Relaxed structures from a DFT study of Ni on C's site in SiC (P63mc)

They can include metastable forms and reference structures, such as a clean host or a free molecule. Learned potentials proposed many of the starting structures, and made any amorphous part.

A periodic cell (C47NiSi48, charge +2), relaxed in r2SCAN:
96
Lattice="0 0 10.0772 9.2335 5.3309 0 0 10.6619 0" pbc="T T T"
Ni 0.003 0.01 1.381
C 1.549 2.677 1.873
C 4.618 2.67 1.869
C 0 5.334 1.87
C 3.074 5.339 1.867
C 6.146 5.342 1.872
C 1.537 7.989 1.872
C 4.616 8.002 1.869
C 7.684 8.004 1.873
C 3.088 10.671 1.874
C 6.155 10.659 1.867
C 7.695 13.319 1.873
Si 3.084 1.786 2.509
Si 4.604 4.439 2.505
Si 7.626 4.407 2.547
Si 1.54 4.465 2.505
Si 3.091 7.103 2.506
Si 6.146 7.116 2.508
Si 9.231 7.2 2.549
Si 1.61 9.735 2.549
Si 4.632 9.77 2.505
Si 7.694 9.793 2.507
Si 6.142 12.434 2.506
Si 9.232 12.432 2.508
C 0 1.782 4.426
C 3.079 1.782 4.398
C 4.612 4.443 4.393
C 7.694 4.445 4.423
C 1.539 4.451 4.393
C 0.001 7.11 4.397
C 3.083 7.11 4.393
C 6.153 7.112 4.397
C 1.538 9.778 4.427
C 4.62 9.775 4.393
C 7.695 9.782 4.394
C 6.151 12.44 4.394
Si 0.002 0.003 5.034
Si 1.554 2.684 5.015
Si 4.619 2.67 5.023
Si 0.001 5.333 5.022
Si 3.078 5.335 5.02
Si 6.137 5.34 5.013
Si 1.545 7.981 5.014
Si 4.616 8.002 5.022
Si 7.679 8.015 5.015
Si 3.098 10.671 5.014
Si 6.156 10.665 5.021
Si 7.691 13.311 5.014
C 1.545 2.693 6.899
C 4.617 2.669 6.91
C 0.001 5.335 6.91
C 3.079 5.335 6.907
C 6.135 5.327 6.897
C 1.557 7.984 6.898
C 4.618 8 6.909
C 7.69 8.022 6.898
C 3.102 10.659 6.898
C 6.156 10.666 6.907
C 7.678 13.315 6.897
C 0.001 0.004 7.016
Si 1.628 0.943 7.483
Si 0.001 3.567 7.541
Si 3.091 3.569 7.544
Si 6.15 3.553 7.54
Si 1.544 6.208 7.544
Si 4.603 6.228 7.543
Si 7.61 6.273 7.482
Si 0.001 8.788 7.482
Si 3.087 8.884 7.54
Si 6.146 8.9 7.544
Si 7.692 11.539 7.544
Si 4.633 11.559 7.544
Si 0.001 0.003 9.23
C 1.577 0.914 9.416
C 0.001 3.561 9.435
C 3.078 3.559 9.437
C 6.155 3.557 9.433
C 1.541 6.225 9.437
C 4.62 6.222 9.436
C 7.66 6.244 9.417
C 0.001 8.846 9.414
C 3.082 8.889 9.433
C 6.159 8.888 9.437
C 4.618 11.552 9.437
C 7.695 11.556 9.437
Si 1.535 2.69 10.064
Si 4.612 2.666 10.061
Si 0 5.341 10.062
Si 3.078 5.337 10.06
Si 6.141 5.32 10.063
Si 1.558 7.994 10.063
Si 4.622 7.997 10.06
Si 7.7 8.02 10.063
Si 3.096 10.65 10.065
Si 6.157 10.664 10.06
Si 7.674 13.325 10.063

A periodic cell (C47NiSi48, charge +1, atomic moments summing to 0.5 μB), relaxed in r2SCAN:
96
Lattice="0 0 10.0772 9.2335 5.3309 0 0 10.6619 0" pbc="T T T"
C 1.621 2.744 1.866
C 0.013 5.318 1.88
C 3.092 5.346 1.871
C 6.119 5.31 1.873
C 1.55 7.967 1.871
C 4.635 7.973 1.881
C 7.698 8.002 1.872
C 6.146 10.615 1.871
C 3.114 10.651 1.872
C 7.656 13.197 1.868
C 4.625 13.306 1.881
Ni 9.079 5.389 1.968
Si 4.589 4.421 2.515
Si 1.573 4.488 2.512
Si 0.003 7.085 2.515
Si 3.104 7.093 2.512
Si 6.172 7.083 2.52
Si 1.651 9.709 2.538
Si 4.638 9.738 2.511
Si 7.696 9.784 2.515
Si 3.094 12.429 2.515
Si 6.126 12.365 2.514
Si 0.088 2.046 2.568
Si 7.459 14.873 2.579
C 0.019 1.792 4.423
C 1.552 4.438 4.404
C 4.617 4.425 4.405
C 0.007 7.092 4.407
C 3.091 7.093 4.403
C 6.17 7.087 4.409
C 1.557 9.753 4.416
C 4.627 9.752 4.402
C 7.702 9.762 4.405
C 3.087 12.423 4.406
C 6.155 12.41 4.405
C 7.674 15.062 4.433
Si 1.572 2.668 5.046
Si 0.011 5.315 5.033
Si 3.087 5.321 5.036
Si 6.145 5.315 5.045
Si 1.55 7.969 5.032
Si 4.627 7.979 5.032
Si 7.694 7.993 5.039
Si 0.007 10.645 5.003
Si 3.1 10.65 5.032
Si 6.161 10.64 5.036
Si 4.627 13.31 5.035
Si 7.696 13.281 5.048
C 1.557 2.658 6.921
C 0.012 5.312 6.917
C 3.09 5.319 6.919
C 6.161 5.313 6.923
C 1.554 7.978 6.915
C 4.63 7.979 6.917
C 7.706 7.982 6.919
C 0.011 10.646 6.902
C 3.096 10.644 6.914
C 6.166 10.64 6.919
C 4.63 13.312 6.918
C 7.702 13.3 6.924
Si 0.014 3.54 7.549
Si 1.55 6.2 7.548
Si 7.7 6.206 7.526
Si 0.012 8.856 7.524
Si 3.094 8.867 7.545
Si 1.565 11.541 7.521
Si 4.634 11.536 7.549
Si 3.099 3.545 7.551
Si 4.626 6.207 7.552
Si 6.165 8.867 7.551
Si 7.706 11.523 7.55
Si 6.167 14.197 7.55
C 0.018 3.538 9.444
C 3.1 3.547 9.44
C 1.552 6.203 9.441
C 4.631 6.206 9.442
C 7.697 6.209 9.435
C 0.012 8.847 9.427
C 3.094 8.868 9.442
C 6.171 8.864 9.442
C 1.577 11.549 9.422
C 4.634 11.535 9.442
C 7.707 11.523 9.44
C 6.17 14.197 9.445
Si 0.029 10.643 9.908
Si 1.563 2.668 10.057
Si 0.014 5.316 10.068
Si 3.092 5.323 10.062
Si 6.16 5.306 10.061
Si 1.558 7.976 10.059
Si 4.634 7.977 10.069
Si 7.712 7.987 10.06
Si 3.102 10.643 10.061
Si 6.165 10.637 10.063
Si 4.628 13.309 10.067
Si 7.695 13.293 10.06

A periodic cell (C47NiSi48, charge +1, atomic moments summing to 0.5 μB), relaxed in r2SCAN:
96
Lattice="0 0 10.0772 9.2335 5.3309 0 0 10.6619 0" pbc="T T T"
Si 4.617 2.665 0
Si 3.074 5.341 0.003
Si 6.138 5.323 0.004
Si 1.533 7.997 0.003
Si 4.617 7.987 0.005
Si 7.693 7.991 0.003
Si 6.162 10.652 0.003
Si 9.226 10.666 0.005
Si 7.679 13.315 0.004
Ni 1.245 11.38 1.385
C 1.575 2.715 1.88
C 4.628 2.671 1.888
C 3.066 5.335 1.889
C 6.121 5.335 1.888
C 1.524 7.972 1.893
C 4.607 7.99 1.893
C 7.666 7.995 1.891
C 6.15 10.647 1.889
C 3.137 10.669 1.881
C 9.224 10.656 1.893
C 7.68 13.291 1.888
Si 4.599 4.442 2.529
Si 1.534 4.465 2.527
Si 3.078 7.097 2.53
Si 6.137 7.098 2.53
Si 4.632 9.757 2.527
Si 7.685 9.778 2.53
Si 6.146 12.421 2.528
Si 9.215 12.426 2.531
Si 3.126 1.805 2.56
Si 9.202 7.231 2.581
Si 1.627 9.684 2.582
Si 7.595 15.043 2.56
C 3.072 1.773 4.429
C 1.528 4.441 4.415
C 4.601 4.436 4.418
C 7.667 4.426 4.442
C 3.066 7.102 4.42
C 6.142 7.099 4.421
C 9.212 7.108 4.432
C 1.528 9.755 4.433
C 4.61 9.764 4.415
C 7.684 9.766 4.42
C 6.143 12.428 4.418
C 9.219 12.43 4.421
Si 1.534 2.669 5.042
Si 3.067 5.327 5.046
Si 9.213 5.319 5.031
Si 4.606 7.989 5.046
Si 3.079 10.655 5.042
Si 6.146 10.654 5.046
Si 9.222 10.655 5.046
Si 4.616 2.664 5.05
Si 6.132 5.324 5.051
Si 1.526 7.973 5.055
Si 7.668 7.996 5.055
Si 7.678 13.309 5.051
C 1.531 2.667 6.925
C 4.613 2.663 6.931
C 3.068 5.33 6.93
C 6.141 5.325 6.933
C 9.226 5.326 6.921
C 1.529 7.988 6.935
C 4.608 7.99 6.931
C 7.682 7.991 6.935
C 3.075 10.654 6.925
C 6.15 10.653 6.93
C 9.224 10.656 6.931
C 7.683 13.317 6.934
Si 1.541 0.889 7.528
Si 7.678 6.214 7.543
Si 9.221 14.203 7.543
Si 6.15 3.55 7.563
Si 3.079 3.556 7.552
Si 1.53 6.211 7.565
Si 4.606 6.216 7.563
Si 3.071 8.875 7.555
Si 6.144 8.88 7.565
Si 9.222 8.883 7.555
Si 4.619 11.549 7.552
Si 7.687 11.541 7.563
C 1.584 0.914 9.409
C 3.092 3.57 9.445
C 7.673 6.215 9.448
C 4.638 11.554 9.445
C 9.219 14.199 9.449
C 6.153 3.552 9.458
C 1.532 6.221 9.459
C 4.612 6.219 9.457
C 3.077 8.872 9.451
C 6.154 8.877 9.459
C 9.222 8.89 9.451
C 7.692 11.545 9.457
Si 9.21 5.318 9.932
Si 1.546 2.726 10.033
Si 3.134 10.637 10.033

A periodic cell (C47NiSi48), relaxed in r2SCAN:
96
Lattice="0 0 10.0772 9.2335 5.3309 0 0 10.6619 0" pbc="T T T"
Si 0.013 5.332 0.008
Si 3.091 5.343 0.007
Si 6.181 5.323 0.015
Si 1.549 8.006 0.003
Si 4.629 7.999 0.008
Si 6.17 10.658 0.006
Si 4.627 13.328 0.007
Si 7.703 13.34 0.024
Ni 9.014 5.211 1.725
C 1.568 2.689 1.876
C 3.066 5.335 1.89
C 6.124 5.313 1.909
C 1.529 7.977 1.888
C 4.617 7.981 1.895
C 7.685 7.986 1.877
C 6.142 10.624 1.889
C 3.088 10.655 1.884
C 9.231 10.65 1.894
C 7.653 13.25 1.913
C 4.614 13.314 1.894
Si 0.031 1.827 2.498
Si 4.589 4.431 2.527
Si 1.54 4.452 2.517
Si 3.08 7.098 2.525
Si 6.157 7.083 2.533
Si 1.568 9.748 2.541
Si 4.619 9.749 2.518
Si 7.691 9.765 2.521
Si 3.08 12.431 2.516
Si 6.129 12.387 2.529
Si 9.217 12.426 2.535
Si 7.503 14.94 2.754
C 0.003 1.77 4.4
C 1.533 4.442 4.406
C 4.596 4.43 4.422
C 3.074 7.098 4.418
C 6.155 7.086 4.427
C 1.544 9.76 4.426
C 4.619 9.754 4.408
C 7.692 9.763 4.412
C 3.076 12.428 4.409
C 6.141 12.411 4.426
C 9.222 12.433 4.431
C 7.614 15.044 4.579
Si 1.542 2.667 5.021
Si 3.067 5.325 5.045
Si 1.536 7.986 5.044
Si 4.616 7.984 5.043
Si 7.696 7.986 5.029
Si 3.089 10.649 5.028
Si 6.152 10.641 5.045
Si 9.23 10.652 5.043
Si 4.611 13.315 5.046
Si 9.212 15.971 5.009
Si 6.11 5.316 5.096
Si 7.668 13.278 5.104
C 1.55 2.686 6.893
C 0.005 5.327 6.932
C 3.081 5.337 6.933
C 1.546 7.993 6.931
C 4.621 7.991 6.932
C 7.702 7.998 6.915
C 0.013 10.667 6.915
C 3.108 10.652 6.898
C 6.166 10.653 6.933
C 4.623 13.325 6.933
C 6.136 5.331 6.96
C 7.694 13.302 6.97
Si 0.011 3.55 7.549
Si 7.688 6.225 7.526
Si 0.005 8.878 7.543
Si 1.592 11.575 7.476
Si 3.089 3.562 7.556
Si 1.542 6.218 7.565
Si 4.615 6.224 7.583
Si 3.087 8.886 7.554
Si 6.162 8.88 7.559
Si 4.632 11.547 7.559
Si 7.704 11.535 7.585
Si 6.16 14.211 7.579
C 1.669 11.624 9.321
C 0.017 3.554 9.449
C 7.699 6.24 9.413
C 0.02 8.903 9.45
C 3.103 3.577 9.45
C 1.55 6.226 9.458
C 4.634 6.226 9.473
C 3.091 8.891 9.453
C 6.168 8.887 9.451
C 4.646 11.553 9.454
C 7.713 11.552 9.473
C 6.169 14.217 9.47
Si 0.138 0.117 9.802
Si 1.572 2.687 10.06
Si 7.706 7.999 10.068
Si 3.106 10.67 10.065

A periodic cell (C47NiSi48), relaxed in r2SCAN:
96
Lattice="0 0 10.0772 9.2335 5.3309 0 0 10.6619 0" pbc="T T T"
Si 1.552 2.67 0.012
Si 0.002 5.326 0.009
Si 3.08 5.336 0.007
Si 1.541 7.991 0.003
Si 4.622 7.988 0.01
Si 7.71 7.985 0.011
Si 6.152 10.642 0.007
Si 3.082 10.657 0.009
Si 4.621 13.321 0.011
C 1.646 2.797 1.888
C 0.005 5.333 1.899
C 6.07 5.324 1.879
C 3.079 5.38 1.89
C 1.537 8.009 1.891
C 4.632 7.989 1.898
C 7.718 7.993 1.9
C 6.137 10.612 1.892
C 3.12 10.67 1.892
C 7.627 13.161 1.867
C 4.622 13.323 1.899
Ni 9.029 5.439 2.057
Si 3.09 1.788 2.529
Si 4.573 4.444 2.528
Si 1.57 4.514 2.53
Si 3.092 7.126 2.525
Si 6.174 7.09 2.534
Si 1.611 9.795 2.544
Si 4.627 9.752 2.526
Si 7.697 9.78 2.532
Si 6.115 12.363 2.526
Si 9.227 12.438 2.521
Si 7.453 14.869 2.48
Si 0.159 2.043 2.622
C 3.079 1.783 4.427
C 4.611 4.444 4.419
C 1.551 4.465 4.426
C 0.004 7.113 4.416
C 3.087 7.117 4.419
C 6.171 7.11 4.426
C 1.556 9.777 4.434
C 4.62 9.773 4.421
C 7.696 9.785 4.424
C 6.149 12.43 4.418
C 7.685 15.094 4.388
C 0.023 1.846 4.49
Si 0.007 0.02 5.008
Si 4.62 2.668 5.047
Si 0.006 5.337 5.048
Si 6.154 5.331 5.037
Si 1.546 7.998 5.042
Si 4.625 7.999 5.047
Si 7.695 13.316 5.038
Si 1.566 2.698 5.085
Si 3.085 5.345 5.052
Si 7.698 8.02 5.068
Si 3.088 10.669 5.054
Si 6.154 10.661 5.052
C 0.004 5.329 6.933
C 3.083 5.334 6.936
C 6.157 5.327 6.926
C 1.546 7.992 6.926
C 4.622 7.996 6.933
C 7.695 8.001 6.947
C 3.082 10.661 6.939
C 6.153 10.655 6.935
C 4.622 13.327 6.934
C 7.692 13.318 6.922
C 9.23 15.989 6.916
C 1.556 2.673 6.96
Si 0.001 8.87 7.539
Si 0.007 3.554 7.574
Si 3.094 3.56 7.577
Si 1.542 6.218 7.566
Si 4.62 6.22 7.562
Si 7.693 6.218 7.551
Si 3.083 8.882 7.565
Si 6.158 8.88 7.575
Si 1.541 11.549 7.564
Si 7.695 11.538 7.559
Si 4.621 11.551 7.569
Si 6.161 14.212 7.56
C 4.615 6.217 9.45
C 7.679 6.216 9.448
C 7.691 11.523 9.447
C 9.231 14.17 9.424
C 0.01 3.549 9.467
C 3.093 3.557 9.463
C 1.54 6.214 9.459
C 3.084 8.88 9.46
C 6.162 8.871 9.465
C 1.536 11.539 9.47
C 4.621 11.546 9.461
C 6.162 14.207 9.457
Si 9.202 15.934 10.025
Si 6.144 5.323 10.076
Si 7.689 13.29 10.068

A periodic cell (C47NiSi48, charge -2), relaxed in r2SCAN:
96
Lattice="0 0 10.0772 9.2335 5.3309 0 0 10.6619 0" pbc="T T T"
Si 4.624 2.673 0.011
Si -0.001 5.337 0.009
Si 3.074 5.343 0.009
Si 6.18 5.343 0.013
Si 1.524 8.028 0.003
Si 4.62 7.999 0.009
Si 3.07 10.678 0.002
Si 6.161 10.661 0.01
Si 7.711 13.352 0.015
C 1.582 2.719 1.883
C 4.615 2.665 1.894
C -0.001 5.34 1.895
C 6.045 5.332 1.893
C 3.045 5.353 1.888
C 1.529 8.033 1.895
C 4.623 7.991 1.895
C 7.718 7.971 1.887
C 6.162 10.625 1.889
C 3.159 10.668 1.892
C 7.644 13.233 1.894
Ni 9.143 15.877 1.851
Si 0.103 1.783 2.548
Si 4.569 4.448 2.52
Si 1.535 4.465 2.511
Si 3.074 7.121 2.516
Si 6.17 7.083 2.519
Si 4.645 9.757 2.515
Si 7.708 9.762 2.513
Si 3.083 12.439 2.515
Si 6.138 12.396 2.52
Si 9.219 12.465 2.525
Si 7.485 4.322 2.602
Si 1.639 9.843 2.617
C 0.011 1.818 4.439
C 4.59 4.435 4.413
C 1.536 4.455 4.408
C 3.087 7.099 4.412
C 6.164 7.097 4.419
C 4.635 9.761 4.413
C 7.698 9.781 4.408
C 3.076 12.433 4.417
C 6.14 12.419 4.415
C 9.23 12.452 4.425
C 7.613 4.397 4.494
C 1.605 9.747 4.487
Si 9.225 15.977 4.931
Si 1.54 2.679 5.043
Si 0.001 5.34 5.037
Si 3.071 5.331 5.042
Si 4.625 7.989 5.038
Si 7.707 8.007 5.032
Si 6.16 10.654 5.041
Si 4.614 13.324 5.04
Si 6.124 5.311 5.061
Si 1.561 7.99 5.053
Si 3.107 10.652 5.06
Si 7.664 13.313 5.064
C 1.549 2.686 6.914
C 4.622 2.669 6.932
C 0 5.334 6.929
C 3.074 5.336 6.933
C 6.128 5.336 6.927
C 9.231 5.333 6.872
C 1.551 7.983 6.924
C 4.618 7.998 6.93
C 7.692 8.019 6.905
C 3.106 10.664 6.926
C 6.16 10.661 6.932
C 7.686 13.308 6.933
Si 1.557 0.899 7.507
Si 7.68 6.234 7.499
Si 0.003 8.877 7.515
Si 0.005 3.554 7.551
Si 3.083 3.559 7.567
Si 6.162 3.561 7.565
Si 1.536 6.224 7.572
Si 4.613 6.226 7.574
Si 3.079 8.89 7.559
Si 6.16 8.884 7.565
Si 7.699 11.549 7.576
Si 4.625 11.557 7.574
C 7.651 6.261 9.345
C 1.584 0.921 9.359
C 0.007 8.862 9.374
C 0.007 3.558 9.451
C 3.088 3.568 9.457
C 6.163 3.565 9.461
C 1.538 6.231 9.463
C 4.612 6.226 9.46
C 3.083 8.895 9.457
C 6.16 8.889 9.457
C 4.629 11.558 9.463
C 7.696 11.552 9.461
Si 9.221 5.369 9.903
Si 1.548 2.659 10.072
Si 7.704 7.979 10.073

A periodic cell (C91NiSi92, charge -2), relaxed in r2SCAN:
184
Lattice="1.5389 7.9964 10.0772 10.7724 7.9964 0 -9.2335 10.6619 0" pbc="T T T"
Si -3.081 5.33 -0.001
Si -4.62 8.006 0.003
Si 7.702 8.005 0.006
Si -6.169 10.674 0.012
Si 0.006 16.026 0.009
Si 3.069 16.03 0.012
Ni 1.539 18.366 1.819
C 1.55 2.649 1.873
C -0.005 5.313 1.882
C 3.067 5.324 1.885
C -4.602 7.991 1.889
C -1.536 7.99 1.881
C 1.519 7.992 1.878
C 4.562 7.995 1.881
C 7.556 8 1.892
C 9.222 10.64 1.872
C -6.018 10.671 1.897
C -3.027 10.655 1.88
C 0.016 10.666 1.878
C 3.075 10.67 1.878
C 6.147 10.659 1.884
C -4.609 13.328 1.885
C -1.547 13.315 1.879
C 1.54 13.348 1.883
C 4.629 13.319 1.883
C 7.696 13.319 1.885
C -3.095 15.986 1.887
C -0.03 15.965 1.892
C 3.103 15.972 1.895
Si -1.541 4.409 2.507
Si 1.533 4.412 2.508
Si -3.074 7.097 2.512
Si -0.008 7.092 2.508
Si 3.049 7.102 2.509
Si 6.089 7.104 2.516
Si -4.55 9.772 2.522
Si -1.513 9.771 2.508
Si 1.543 9.774 2.504
Si 4.606 9.772 2.507
Si 7.683 9.755 2.514
Si -6.144 12.425 2.517
Si -3.073 12.429 2.513
Si 6.157 12.429 2.513
Si 0.005 12.451 2.505
Si 3.076 12.453 2.505
Si -4.624 15.098 2.513
Si -1.551 15.091 2.516
Si 1.537 15.147 2.531
Si 4.627 15.095 2.519
Si 1.542 20.331 2.466
Si -0.207 17.751 2.63
Si 3.284 17.76 2.634
C 1.534 4.43 4.405
C -0.007 7.096 4.398
C 3.064 7.101 4.4
C -4.587 9.765 4.42
C -1.527 9.768 4.402
C 1.54 9.773 4.394
C 4.61 9.771 4.401
C 7.687 9.759 4.416
C -6.15 12.427 4.419
C -3.078 12.431 4.411
C 0 12.447 4.397
C 3.077 12.449 4.397
C 6.155 12.43 4.41
C 9.227 12.421 4.402
C -4.62 15.1 4.408
C -1.554 15.089 4.413
C 1.537 15.12 4.426
C 4.628 15.089 4.414
C 7.691 15.092 4.403
C -3.105 17.761 4.41
C 1.54 20.423 4.398
C -0.087 17.73 4.513
C 3.164 17.731 4.514
Si -0.008 5.316 5.022
Si -1.545 7.986 5.018
Si 1.53 7.993 5.016
Si 4.604 7.99 5.023
Si 9.241 10.637 5.024
Si -3.063 10.657 5.037
Si 0.006 10.671 5.015
Si 3.074 10.673 5.012
Si 6.154 10.652 5.03
Si -4.619 13.324 5.035
Si -1.543 13.322 5.035
Si 1.538 13.338 5.029
Si 4.619 13.322 5.035
Si 7.696 13.317 5.031
Si -6.161 15.984 5.026
Si -3.084 15.989 5.039
Si 6.158 15.988 5.037
Si 1.538 18.62 4.958
Si 3.069 21.304 5.026
Si -0.027 15.976 5.068
Si 3.1 15.976 5.069
Si -1.576 18.648 5.077
Si 4.654 18.649 5.078
C 1.533 8.003 6.894
C -3.07 10.664 6.925
C 0.001 10.678 6.889
C 3.075 10.679 6.887
C 6.15 10.662 6.921
C -4.612 13.332 6.926
C -1.538 13.327 6.925
C 1.538 13.326 6.921
C 4.615 13.325 6.924
C 7.69 13.324 6.923
C 10.764 13.326 6.906
C -6.152 15.993 6.91
C -3.08 15.995 6.93
C 6.155 15.993 6.927
C 9.219 15.984 6.893
C -4.614 18.655 6.899
C 1.542 18.652 6.901
C -0.002 21.321 6.919
C 3.081 21.324 6.921
C -0.003 15.978 6.951
C 3.079 15.978 6.951
C -1.557 18.668 6.955
C 4.638 18.669 6.956
Si -0.027 8.901 7.499
Si 3.094 8.903 7.502
Si 1.538 11.549 7.543
Si 9.233 14.217 7.549
Si -7.698 16.878 7.531
Si 0.007 19.541 7.544
Si 3.074 19.546 7.547
Si 4.613 11.55 7.551
Si 7.694 11.544 7.552
Si -1.534 11.551 7.555
Si -3.075 14.219 7.558
Si 0.001 14.209 7.566
Si 3.074 14.209 7.565
Si 6.152 14.215 7.555
Si -4.623 16.889 7.554
Si -1.54 16.883 7.562
Si 1.538 16.885 7.551
Si 4.616 16.883 7.559
Si 7.696 16.882 7.555
Si -3.088 19.551 7.568
Si 6.167 19.556 7.569
Si 1.539 22.213 7.551
Si 4.616 22.216 7.557
C 3.13 8.934 9.345
C 10.713 16.925 9.344
C 1.537 11.545 9.44
C -1.544 11.559 9.446
C 4.622 11.558 9.444
C 6.152 14.219 9.449
C 9.23 14.225 9.447
C 1.538 16.886 9.449
C 7.687 16.882 9.447
C 0.007 19.551 9.441
C 3.079 19.558 9.446
C -1.537 22.217 9.447
C 1.537 22.228 9.446
C 3.076 24.876 9.407
C -3.076 14.226 9.452
C 0 14.211 9.457
C 3.075 14.211 9.456
C -4.617 16.894 9.452
C -1.539 16.883 9.454
C 4.611 16.886 9.45
C -3.077 19.551 9.458
C 6.161 19.557 9.457
C 4.62 22.23 9.452
Si 1.537 8.098 9.907
Si -0.009 10.652 10.064
Si 3.084 10.656 10.063
Si 1.537 13.313 10.074
Si 4.616 13.325 10.076
Si 7.694 13.333 10.076
Si 0.001 15.993 10.071
Si 3.072 15.993 10.07
Si 6.147 15.996 10.074
Si -1.531 18.664 10.072
Si 1.544 18.666 10.068
Si 4.616 18.667 10.069
Si 7.695 18.658 10.075
Si -3.076 21.327 10.075
Si 0.004 21.329 10.069
Si 3.078 21.343 10.072
Si 6.156 21.335 10.076

A periodic cell (C91NiSi92), relaxed in r2SCAN:
184
Lattice="1.5389 7.9964 10.0772 10.7724 7.9964 0 -9.2335 10.6619 0" pbc="T T T"
Si 1.521 2.652 0.012
Si -4.625 13.32 0.006
Si -1.55 13.314 0
Si 4.626 13.318 0.003
Ni 1.534 18.895 1.724
C 1.583 2.739 1.905
C 0.005 5.341 1.887
C 3.102 5.36 1.882
C -4.624 7.999 1.884
C -1.542 8 1.881
C 1.543 8 1.88
C 4.625 8.006 1.88
C 7.687 8.004 1.867
C -6.149 10.676 1.888
C -3.08 10.66 1.886
C 0.002 10.66 1.885
C 3.086 10.66 1.886
C 6.173 10.662 1.888
C 9.249 10.669 1.898
C -4.613 13.328 1.892
C -1.545 13.313 1.887
C 1.542 13.321 1.886
C 4.622 13.323 1.889
C 7.692 13.336 1.881
C -0.01 15.945 1.873
C -3.071 15.994 1.881
C 3.072 15.995 1.886
Si -1.543 4.461 2.515
Si 1.57 4.493 2.519
Si -3.082 7.113 2.511
Si 0 7.118 2.507
Si 3.09 7.125 2.508
Si 6.155 7.108 2.511
Si -4.613 9.774 2.52
Si -1.54 9.775 2.512
Si 1.543 9.775 2.51
Si 4.63 9.777 2.514
Si 7.716 9.773 2.529
Si -3.08 12.434 2.519
Si 0 12.437 2.514
Si 3.081 12.436 2.514
Si 6.162 12.438 2.517
Si -6.152 12.455 2.535
Si -4.607 15.108 2.511
Si -1.546 15.084 2.514
Si 1.541 15.096 2.517
Si 4.615 15.101 2.517
Si -0.041 17.706 2.491
Si 3.117 17.767 2.573
Si 10.842 10.007 2.763
C 1.554 4.465 4.413
C -0.003 7.112 4.397
C 3.088 7.116 4.4
C -4.616 9.777 4.413
C -1.539 9.776 4.404
C 1.542 9.774 4.402
C 4.624 9.776 4.409
C 7.707 9.778 4.423
C -6.161 12.448 4.43
C -3.075 12.438 4.413
C 0.003 12.443 4.406
C 3.077 12.438 4.409
C 6.154 12.44 4.411
C 9.22 12.449 4.406
C -4.605 15.103 4.401
C -1.533 15.105 4.409
C 1.542 15.105 4.413
C 4.613 15.105 4.412
C 7.687 15.108 4.403
C -3.071 17.772 4.404
C 0.007 17.771 4.404
C 3.093 17.768 4.449
C 1.549 20.534 4.584
Si -0.008 5.332 5.014
Si -1.546 7.996 5.018
Si 1.541 7.995 5.015
Si 4.624 8 5.027
Si -3.075 10.663 5.036
Si 0.003 10.667 5.02
Si 3.08 10.662 5.028
Si 6.159 10.664 5.039
Si -4.611 13.329 5.038
Si -1.535 13.327 5.036
Si 1.541 13.328 5.035
Si 4.614 13.326 5.035
Si 7.686 13.335 5.035
Si -6.133 16 5.017
Si -3.071 15.994 5.031
Si 0.007 15.994 5.037
Si 6.151 15.995 5.034
Si -1.533 18.661 5.034
Si 1.545 18.686 5.028
Si 9.214 10.7 5.097
Si 3.077 15.989 5.05
Si 4.624 18.665 5.054
Si 3.108 21.371 5.107
C 1.535 7.979 6.903
C -3.072 10.659 6.924
C 0.004 10.667 6.901
C 3.076 10.659 6.916
C 6.151 10.66 6.928
C -4.606 13.325 6.928
C -1.533 13.325 6.925
C 1.54 13.323 6.925
C 4.614 13.323 6.926
C 7.687 13.326 6.924
C 10.753 13.309 6.886
C -6.128 15.979 6.89
C -3.072 15.991 6.921
C 0.003 15.992 6.926
C 3.075 15.989 6.934
C 6.151 15.992 6.921
C 9.221 15.984 6.898
C -4.613 18.655 6.916
C -1.539 18.657 6.925
C 1.539 18.663 6.93
C 4.623 18.66 6.937
C -0.023 21.331 6.965
C 3.1 21.338 6.972
Si -0.021 8.888 7.496
Si 3.078 8.88 7.527
Si 9.231 14.21 7.539
Si -7.694 16.821 7.467
Si -4.613 16.88 7.546
Si 7.691 16.877 7.549
Si -1.532 11.545 7.555
Si 1.54 11.545 7.551
Si 4.612 11.545 7.56
Si 7.679 11.554 7.575
Si -3.07 14.214 7.556
Si 0.005 14.215 7.556
Si 3.077 14.213 7.559
Si 6.151 14.216 7.554
Si -1.537 16.88 7.554
Si 1.539 16.885 7.558
Si 4.615 16.88 7.558
Si -3.079 19.545 7.558
Si -0.004 19.544 7.564
Si 3.082 19.548 7.566
Si 6.164 19.545 7.561
Si 1.533 22.207 7.564
Si 4.638 22.214 7.572
C 3.071 24.734 9.309
C 3.059 8.863 9.437
C 1.539 11.543 9.45
C -3.073 14.211 9.45
C 6.155 14.213 9.447
C 9.236 14.205 9.438
C -4.623 16.874 9.444
C -1.543 16.876 9.449
C 7.69 16.874 9.442
C 10.734 16.878 9.371
C -1.525 11.539 9.455
C 4.606 11.538 9.458
C 0.002 14.212 9.45
C 3.077 14.21 9.451
C 1.537 16.878 9.451
C 4.616 16.878 9.451
C -3.088 19.541 9.453
C -0.007 19.536 9.456
C 3.08 19.541 9.458
C 6.166 19.54 9.454
C -1.551 22.209 9.463
C 1.526 22.186 9.453
C 4.633 22.2 9.461
Si 1.469 7.83 9.784
Si 0.02 10.639 10.075
Si -1.535 13.322 10.072
Si 1.54 13.324 10.075
Si 4.617 13.325 10.074
Si 7.694 13.324 10.072
Si -3.081 15.989 10.072
Si -0.002 15.991 10.071
Si 3.077 15.99 10.07
Si 6.155 15.992 10.07
Si 9.229 15.985 10.054
Si -4.631 18.647 10.075
Si 7.705 18.65 10.075
Si -1.546 18.652 10.075
Si 1.538 18.654 10.075
Si 4.622 18.654 10.075
Si 3.081 21.319 10.075
Si 1.533 23.954 10.056
Si 4.616 23.974 10.066
